Relaxed structures: Pmn21 Cu2ZnSiS4(010) on R-3m RbTbSe2(0001)

2 cells of Cu2ZnSiS4(010) on 6 of RbTbSe2(0001), with [100] along [1-100]; the film is strained by +3.7% and +0.2% in the plane and −1.3% along its normal. The learned potential PET-MAD placed the film on the substrate, for up to three pairs of terminations. DFT then relaxed up to 6 Å on each side of the interface, with the rest of the substrate held and the rest of the film rigid, and the same atoms of each slab alone.

The interface (24 Cu, 18 Rb, 48 S, 36 Se, 12 Si, 18 Tb and 12 Zn atoms), relaxed in r2SCAN+rVV10:
168
Lattice="-6.3226 -3.6503 0 6.3226 -10.951 0 0 0 56" pbc="T T F"
Rb 2.088 -10.967 6.686
Rb -0.02 -7.317 6.686
Rb -2.127 -3.666 6.686
Se -0.01 -12.174 8.8
Se -2.117 -8.524 8.8
Se 2.114 -8.514 8.79
Se -4.225 -4.873 8.8
Se 0.007 -4.864 8.79
Se -2.101 -1.214 8.79
Tb 4.229 -9.729 10.338
Tb 2.121 -6.079 10.338
Tb 0.014 -2.428 10.338
Tb -0.021 -9.746 10.353
Tb -2.128 -6.096 10.353
Tb -4.236 -2.446 10.353
Se 2.107 -10.951 11.909
Se 0 -7.301 11.909
Se 4.215 -7.301 11.909
Se -2.108 -3.65 11.909
Se 2.107 -3.65 11.909
Se 0 0 11.909
Rb 0 -12.168 14.294
Rb -2.108 -8.518 14.294
Rb 2.107 -8.518 14.294
Rb -4.215 -4.867 14.294
Rb 0 -4.867 14.294
Rb -2.107 -1.217 14.294
Se 0 -9.734 16.679
Se 4.215 -9.734 16.679
Se -2.107 -6.084 16.679
Se 2.108 -6.084 16.679
Se -4.215 -2.434 16.679
Se 0 -2.434 16.679
Tb 2.107 -10.951 18.244
Tb 0 -7.301 18.244
Tb 4.215 -7.301 18.244
Tb -2.108 -3.65 18.244
Tb 2.107 -3.65 18.244
Tb 0 0 18.244
Se 0 -12.168 19.809
Se -2.108 -8.518 19.809
Se 2.107 -8.518 19.809
Se -4.215 -4.867 19.809
Se 0 -4.867 19.809
Se -2.107 -1.217 19.809
Rb 0 -9.734 22.194
Rb 4.215 -9.734 22.194
Rb -2.107 -6.084 22.194
Rb 2.108 -6.084 22.194
Rb -4.215 -2.434 22.194
Rb 0 -2.434 22.194
Se -6.313 -3.647 24.545
Se -2.107 -10.936 24.557
Se 2.103 -10.946 24.56
Se -0.009 -7.3 24.573
Se -2.11 -3.66 24.563
Se 2.111 -3.655 24.561
Tb -0.018 -12.171 26.116
Tb -2.129 -8.523 26.145
Tb 2.126 -8.499 26.127
Tb -4.234 -4.886 26.127
Tb 0.015 -4.856 26.138
Tb -2.083 -1.206 26.108
Se -4.229 -2.45 27.649
Se -0.013 -9.73 27.676
Se 4.245 -9.723 27.66
Se -2.121 -6.085 27.689
Se 2.116 -6.078 27.707
Se 0.008 -2.418 27.684
Rb 2.137 -10.971 29.671
Rb -0.014 -7.291 29.794
Rb -2.125 -3.621 29.759
S -2.765 -5.878 32.445
S 0.216 -4.154 32.438
S 0.369 -11.342 32.499
S 3.375 -9.606 32.495
Cu 1.4 -13.221 33.044
Cu 4.49 -11.435 33.045
Cu 1.336 -5.957 33.049
Cu -1.762 -7.746 33.062
S 0.434 -7.971 33.409
S -2.726 -2.506 33.376
Si 1.529 -9.878 33.547
Si -1.62 -4.414 33.517
Zn -1.649 -11.677 33.65
Zn -4.799 -6.217 33.591
S -2.847 -9.596 33.678
S -6.006 -4.126 33.666
Zn 3.061 -12.532 35.519
Zn -0.101 -7.05 35.542
S 1.874 -10.47 35.578
S -1.287 -4.993 35.556
Si -0.073 -14.4 35.681
Si -3.24 -8.914 35.688
S -4.321 -7.038 35.74
S -1.155 -12.524 35.77
Cu -0.13 -10.66 36.669
Cu 3.04 -8.827 36.666
S -1.343 -8.715 36.698
S 1.961 -6.807 36.698
Cu -3.289 -5.189 36.663
Cu -0.118 -3.356 36.66
S -4.5 -3.242 36.692
S -1.203 -1.337 36.691
Cu 1.45 -13.421 38.842
Cu 4.62 -11.583 38.838
S 0.396 -11.367 38.803
S 3.397 -9.63 38.801
Cu -1.711 -7.946 38.842
Cu 1.459 -6.107 38.838
S -2.765 -5.891 38.803
S 0.235 -4.154 38.801
Si 1.508 -9.828 39.829
S 0.42 -7.955 39.752
Si -1.654 -4.352 39.829
S -2.742 -2.48 39.752
Zn -1.67 -11.636 39.949
Zn -4.831 -6.161 39.949
S -2.869 -9.575 39.968
S -6.031 -4.099 39.968
S 1.872 -10.486 41.831
S -1.289 -5.011 41.831
Zn 3.073 -12.549 41.855
Zn -0.089 -7.073 41.855
Si -0.072 -14.391 41.97
S -1.16 -12.521 42.049
Si -3.233 -8.916 41.97
S -4.322 -7.046 42.049
Cu -0.123 -10.672 42.962
Cu 3.029 -8.855 42.959
S -1.346 -8.72 43
S 1.977 -6.802 42.999
Cu -3.284 -5.196 42.962
Cu -0.132 -3.379 42.959
S -4.507 -3.244 43
S -1.185 -1.326 42.999
Cu 1.454 -13.408 45.141
Cu 4.631 -11.573 45.141
S 0.384 -11.37 45.104
S 3.403 -9.626 45.103
Cu -1.707 -7.932 45.141
Cu 1.47 -6.097 45.141
S -2.777 -5.894 45.104
S 0.241 -4.15 45.103
S 0.423 -7.952 46.032
S -2.739 -2.476 46.032
Si 1.503 -9.822 46.109
Si -1.658 -4.347 46.109
Zn -1.676 -11.618 46.276
S -2.868 -9.555 46.262
Zn -4.838 -6.142 46.276
S -6.029 -4.08 46.262
S 1.894 -10.501 48.109
S -1.267 -5.025 48.109
Zn 3.109 -12.6 48.178
Zn -0.052 -7.125 48.178
Si -0.056 -14.421 48.303
Si -3.218 -8.945 48.303
S -1.151 -12.529 48.415
S -4.312 -7.053 48.415
Cu -0.267 -10.494 48.702
Cu 2.967 -8.628 48.709
Cu -3.429 -5.019 48.702
Cu -0.195 -3.153 48.709
S -1.369 -8.69 49.344
S 1.96 -6.77 49.344
S -4.53 -3.215 49.344
S -1.201 -1.295 49.344

The strained slab of Pmn21 Cu2ZnSiS4(010) alone (24 Cu, 48 S, 12 Si and 12 Zn atoms), relaxed in r2SCAN+rVV10:
96
Lattice="-6.3226 -3.6503 0 6.3226 -10.951 0 0 0 30.24" pbc="T T F"
S 0.38 -11.348 6.676
S 3.383 -9.615 6.677
S -2.781 -5.873 6.676
S 0.222 -4.139 6.676
Cu 1.397 -13.214 7.288
Cu 4.489 -11.429 7.289
Cu -1.764 -7.739 7.288
Cu 1.328 -5.954 7.289
S 0.434 -7.975 7.611
S -2.728 -2.5 7.611
Si 1.533 -9.877 7.722
Si -1.629 -4.402 7.722
Zn -1.63 -11.7 7.846
Zn -4.791 -6.224 7.846
S -2.841 -9.603 7.9
S -6.003 -4.127 7.9
Zn 3.067 -12.537 9.743
Zn -0.095 -7.062 9.743
S 1.877 -10.474 9.762
S -1.285 -4.998 9.762
Si -0.071 -14.401 9.909
Si -3.233 -8.925 9.909
S -1.152 -12.528 9.988
S -4.313 -7.052 9.988
Cu -0.112 -10.668 10.883
Cu 3.039 -8.847 10.879
S -1.335 -8.724 10.919
S 1.965 -6.817 10.918
Cu -3.274 -5.193 10.882
Cu -0.122 -3.371 10.879
S -4.496 -3.248 10.919
S -1.196 -1.342 10.918
S 0.401 -11.377 13.023
S 3.401 -9.64 13.022
S -2.76 -5.901 13.023
S 0.24 -4.165 13.022
Cu 1.455 -13.431 13.062
Cu 4.625 -11.593 13.059
Cu -1.706 -7.956 13.062
Cu 1.464 -6.117 13.059
Si 1.513 -9.838 14.05
S 0.424 -7.965 13.973
Si -1.649 -4.362 14.05
S -2.737 -2.49 13.973
Zn -1.665 -11.646 14.17
S -2.865 -9.585 14.188
Zn -4.826 -6.171 14.17
S -6.026 -4.109 14.188
Zn 3.077 -12.559 16.076
S 1.877 -10.496 16.051
Zn -0.084 -7.083 16.076
S -1.284 -5.021 16.051
Si -0.067 -14.401 16.191
Si -3.229 -8.926 16.191
S -1.155 -12.531 16.27
S -4.317 -7.056 16.27
Cu -0.118 -10.682 17.183
Cu 3.034 -8.865 17.179
S -1.341 -8.73 17.221
S 1.981 -6.812 17.219
Cu -3.279 -5.206 17.183
Cu -0.128 -3.389 17.179
S -4.503 -3.255 17.221
S -1.18 -1.337 17.219
S 0.389 -11.38 19.324
S 3.407 -9.636 19.323
S -2.773 -5.904 19.324
S 0.246 -4.16 19.323
Cu 1.459 -13.418 19.361
Cu 4.636 -11.583 19.361
Cu -1.702 -7.942 19.361
Cu 1.474 -6.107 19.361
Si 1.508 -9.832 20.33
S 0.428 -7.962 20.253
Si -1.653 -4.357 20.33
S -2.734 -2.486 20.253
Zn -1.671 -11.628 20.497
S -2.863 -9.565 20.482
Zn -4.833 -6.152 20.497
S -6.024 -4.09 20.482
S 1.899 -10.511 22.329
S -1.262 -5.035 22.329
Zn 3.114 -12.61 22.399
Zn -0.047 -7.135 22.399
Si -0.052 -14.431 22.524
Si -3.213 -8.955 22.524
S -1.146 -12.539 22.635
S -4.307 -7.063 22.635
Cu -0.263 -10.504 22.923
Cu 2.972 -8.638 22.93
Cu -3.424 -5.029 22.923
Cu -0.19 -3.163 22.93
S -1.364 -8.7 23.565
S 1.965 -6.78 23.565
S -4.525 -3.225 23.565
S -1.196 -1.305 23.565
